Relaxed structures: P63/m Si3N4(10-10) on R-3m Bi2Te3(0001)

3 cells of Si3N4(10-10) on 4 of Bi2Te3(0001), with [1-210] along [10-10]; the film is strained by +0.9% and +0.2% in the plane and −0.3% along its normal. The learned potential PET-MAD placed the film on the substrate, for up to three pairs of terminations. DFT then relaxed up to 6 Å on each side of the interface, with the rest of the substrate held and the rest of the film rigid, and the same atoms of each slab alone.

The interface (24 Bi, 72 N, 54 Si and 36 Te atoms), relaxed in r2SCAN+rVV10:
186
Lattice="0 7.6092 0 -8.7864 0 0 0 0 64" pbc="T T F"
Te -8.779 0.005 7.605
Te -4.386 0.005 7.605
Te -6.583 3.81 7.605
Te -2.189 3.81 7.605
Bi -6.583 1.273 9.312
Bi -2.19 1.273 9.312
Bi -8.78 5.078 9.312
Bi -4.386 5.078 9.312
Te -8.783 2.54 11.376
Te -4.39 2.54 11.376
Te -6.586 6.345 11.376
Te -2.193 6.345 11.376
Bi -4.393 0 13.412
Bi 0 0 13.412
Bi -6.59 3.805 13.412
Bi -2.197 3.805 13.412
Te -6.59 1.268 15.131
Te -2.197 1.268 15.131
Te -4.393 5.073 15.131
Te 0 5.073 15.131
Te -4.393 2.536 18.144
Te 0 2.536 18.144
Te -6.59 6.341 18.144
Te -2.197 6.341 18.144
Bi -4.393 0 19.863
Bi 0 0 19.863
Bi -6.59 3.805 19.863
Bi -2.197 3.805 19.863
Te -6.59 1.268 21.901
Te -2.197 1.268 21.901
Te -4.393 5.073 21.901
Te 0 5.073 21.901
Bi -4.393 2.536 23.939
Bi 0 2.536 23.939
Bi -6.59 6.341 23.939
Bi -2.197 6.341 23.939
Te -4.393 0 25.658
Te 0 0 25.658
Te -6.59 3.805 25.658
Te -2.197 3.805 25.658
Te -6.59 1.268 28.671
Te -2.197 1.268 28.671
Te -4.393 5.073 28.671
Te 0 5.073 28.671
Bi -4.393 2.536 30.39
Bi 0 2.536 30.39
Bi -6.59 6.341 30.39
Bi -2.197 6.341 30.39
Te -0.001 0.013 32.395
Te -4.395 7.597 32.419
Te -6.543 3.828 32.452
Te -2.245 3.827 32.453
Bi -4.395 4.842 34.389
Bi 0.001 4.809 34.42
Bi -6.684 1.497 34.583
Bi -2.096 1.504 34.599
Te -6.723 6.385 36.023
Te -2.068 6.384 36.021
Te -4.395 2.541 36.365
Te -8.783 2.584 36.76
Si -7.308 6.575 38.545
Si -1.495 6.575 38.545
N -5.89 2.591 38.869
N -2.914 2.591 38.87
N -0.009 2.593 38.922
N -0.008 7.405 38.852
N -5.881 7.403 39.029
N -2.922 7.403 39.027
N -7.339 5 39.139
N -1.465 5 39.14
N -4.402 5.001 39.173
Si -4.402 6.651 39.166
Si -5.885 4.078 39.557
Si -2.919 4.078 39.557
Si -0.009 4.145 39.594
Si -0.009 1.238 39.929
Si -5.889 1.338 39.924
Si -2.915 1.337 39.925
N -4.402 1.097 40.869
N -7.347 1.158 40.887
N -1.457 1.157 40.887
N -5.869 4.031 41.313
N -2.936 4.031 41.313
N -0.009 4.019 41.319
Si -4.402 3.982 42.247
Si -7.327 3.979 42.255
Si -1.477 3.979 42.255
Si -7.335 0.995 42.612
Si -4.402 0.989 42.61
Si -1.469 0.995 42.612
N -5.869 0.164 43.06
N -2.936 0.164 43.06
N -0.009 0.165 43.068
N -7.33 2.591 43.288
N -4.402 2.589 43.279
N -1.474 2.591 43.288
N -7.331 5.382 43.271
N -4.402 5.385 43.266
N -1.473 5.382 43.271
Si -5.867 6.185 43.757
Si -2.938 6.185 43.757
Si -0.009 6.185 43.757
Si -7.331 2.806 45.005
Si -4.402 2.806 45.005
Si -1.473 2.806 45.005
N -5.867 3.61 45.5
N -2.938 3.61 45.5
N -0.009 3.61 45.5
N -5.867 6.398 45.472
N -2.938 6.398 45.472
N -0.009 6.398 45.472
N -7.331 1.216 45.701
N -4.402 1.216 45.701
N -1.474 1.216 45.701
Si -5.867 0.383 46.144
Si -2.938 0.383 46.144
Si -0.009 0.383 46.144
Si -5.867 5.018 46.515
Si -2.938 5.018 46.515
Si -0.009 5.018 46.515
N -7.331 4.99 47.456
N -4.402 4.99 47.456
N -1.473 4.99 47.456
N -5.867 0.196 47.867
N -2.938 0.196 47.867
N -0.009 0.196 47.867
Si -7.331 0.169 48.808
Si -4.402 0.169 48.808
Si -1.474 0.169 48.808
Si -7.331 4.804 49.179
Si -4.402 4.804 49.179
Si -1.473 4.804 49.179
N -5.866 3.97 49.622
N -2.938 3.97 49.622
N -0.009 3.97 49.622
N -7.331 1.577 49.823
N -4.402 1.577 49.823
N -1.473 1.577 49.823
N -7.331 6.398 49.851
N -4.402 6.398 49.851
N -1.473 6.398 49.851
Si -5.867 2.38 50.318
Si -2.938 2.38 50.318
Si -0.009 2.38 50.318
Si -7.331 6.611 51.566
Si -4.402 6.611 51.566
Si -1.473 6.611 51.566
N -5.867 2.599 52.042
N -2.938 2.599 52.042
N -0.009 2.599 52.042
N -5.867 7.407 52.053
N -2.938 7.407 52.053
N -0.009 7.407 52.053
N -7.332 5.027 52.271
N -4.403 5.027 52.271
N -1.475 5.027 52.271
Si -5.867 4.197 52.708
Si -2.939 4.197 52.708
Si -0.01 4.197 52.708
Si -5.867 1.201 53.063
Si -2.939 1.201 53.063
Si -0.01 1.201 53.063
N -7.332 1.141 53.995
N -4.403 1.141 53.995
N -1.474 1.141 53.995
N -5.866 4.075 54.446
N -2.937 4.075 54.446
N -0.008 4.075 54.446
Si -7.33 3.803 55.397
Si -4.402 3.803 55.397
Si -1.473 3.803 55.397
Si -7.331 1.117 55.753
Si -4.402 1.117 55.753
Si -1.474 1.117 55.753
N -5.867 0.175 56.144
N -2.938 0.175 56.144
N -0.009 0.175 56.144
N -7.332 5.37 56.339
N -4.403 5.37 56.339
N -1.474 5.37 56.339
Si -5.868 6.159 56.262
Si -2.939 6.159 56.262
Si -0.01 6.159 56.262
N -7.329 2.577 56.46
N -4.4 2.577 56.46
N -1.471 2.577 56.46

The strained slab of P63/m Si3N4(10-10) alone (72 N and 54 Si atoms), relaxed in r2SCAN+rVV10:
126
Lattice="0 7.6092 0 -8.7864 0 0 0 0 30.72" pbc="T T F"
N -5.867 0.155 6.53
N -2.91 0.14 6.551
N -0.038 0.14 6.551
N -8.751 2.978 6.586
N -5.867 3.041 6.607
N -2.982 2.977 6.586
Si -1.474 6.932 6.67
N -1.474 5.337 7.038
Si -7.333 7.118 7.073
Si -4.402 7.118 7.073
N -7.335 5.448 7.181
N -4.399 5.449 7.181
Si -8.773 4.405 7.366
Si -2.962 4.404 7.366
Si -5.867 4.464 7.398
Si -5.867 1.68 7.456
Si -2.884 1.666 7.516
Si -0.063 1.667 7.516
N -7.342 1.107 8.433
N -4.392 1.107 8.432
N -1.473 1.366 8.541
N -5.868 4.121 9.118
N -2.935 4.138 9.101
N -0.014 4.138 9.101
Si -7.337 4.065 10.004
Si -4.398 4.065 10.003
Si -1.474 4.059 10.003
Si -7.337 1.047 10.246
Si -4.398 1.047 10.246
Si -1.474 1.088 10.259
N -5.867 0.208 10.673
N -2.935 0.214 10.683
N -0.014 0.214 10.682
N -7.335 2.628 10.971
N -4.4 2.628 10.971
N -1.475 2.65 11.004
N -7.332 5.455 11.022
N -4.403 5.455 11.022
N -1.475 5.454 11.021
Si -5.868 6.26 11.46
Si -2.939 6.26 11.46
Si -0.01 6.26 11.46
Si -7.332 2.881 12.708
Si -4.404 2.881 12.708
Si -1.475 2.881 12.708
N -5.868 3.685 13.203
N -2.939 3.685 13.203
N -0.01 3.685 13.203
N -5.868 6.473 13.175
N -2.939 6.473 13.175
N -0.01 6.473 13.175
N -7.333 1.291 13.404
N -4.404 1.291 13.404
N -1.475 1.291 13.404
Si -5.868 0.458 13.846
Si -2.939 0.458 13.846
Si -0.011 0.458 13.846
Si -5.868 5.093 14.218
Si -2.939 5.093 14.218
Si -0.01 5.093 14.218
N -7.332 5.065 15.159
N -4.404 5.065 15.159
N -1.475 5.065 15.159
N -5.868 0.271 15.57
N -2.939 0.271 15.57
N -0.011 0.271 15.57
Si -7.332 0.244 16.511
Si -4.404 0.244 16.511
Si -1.475 0.244 16.511
Si -7.332 4.879 16.882
Si -4.404 4.879 16.882
Si -1.475 4.879 16.882
N -5.868 4.045 17.325
N -2.939 4.045 17.325
N -0.01 4.045 17.325
N -7.332 1.652 17.526
N -4.404 1.652 17.526
N -1.475 1.652 17.526
N -7.332 6.473 17.554
N -4.404 6.473 17.554
N -1.475 6.473 17.554
Si -5.868 2.455 18.021
Si -2.939 2.455 18.021
Si -0.01 2.455 18.021
Si -7.332 6.686 19.269
Si -4.404 6.686 19.269
Si -1.475 6.686 19.269
N -5.868 2.674 19.745
N -2.939 2.674 19.745
N -0.011 2.674 19.745
N -5.868 7.482 19.756
N -2.939 7.482 19.756
N -0.011 7.482 19.756
N -7.334 5.102 19.974
N -4.405 5.102 19.974
N -1.476 5.102 19.974
Si -5.869 4.272 20.411
Si -2.94 4.272 20.411
Si -0.011 4.272 20.411
Si -5.869 1.276 20.766
Si -2.94 1.276 20.766
Si -0.011 1.276 20.766
N -7.333 1.216 21.698
N -4.404 1.216 21.698
N -1.476 1.216 21.698
N -5.867 4.15 22.149
N -2.939 4.15 22.149
N -0.01 4.15 22.149
Si -7.332 3.877 23.1
Si -4.403 3.877 23.1
Si -1.474 3.877 23.1
Si -7.332 1.192 23.456
Si -4.404 1.192 23.456
Si -1.475 1.192 23.456
N -5.868 0.25 23.847
N -2.94 0.25 23.847
N -0.011 0.25 23.847
N -7.333 5.445 24.042
N -4.405 5.445 24.042
N -1.476 5.445 24.042
Si -5.869 6.234 23.965
Si -2.94 6.234 23.965
Si -0.012 6.234 23.965
N -7.33 2.652 24.163
N -4.401 2.652 24.163
N -1.472 2.652 24.163
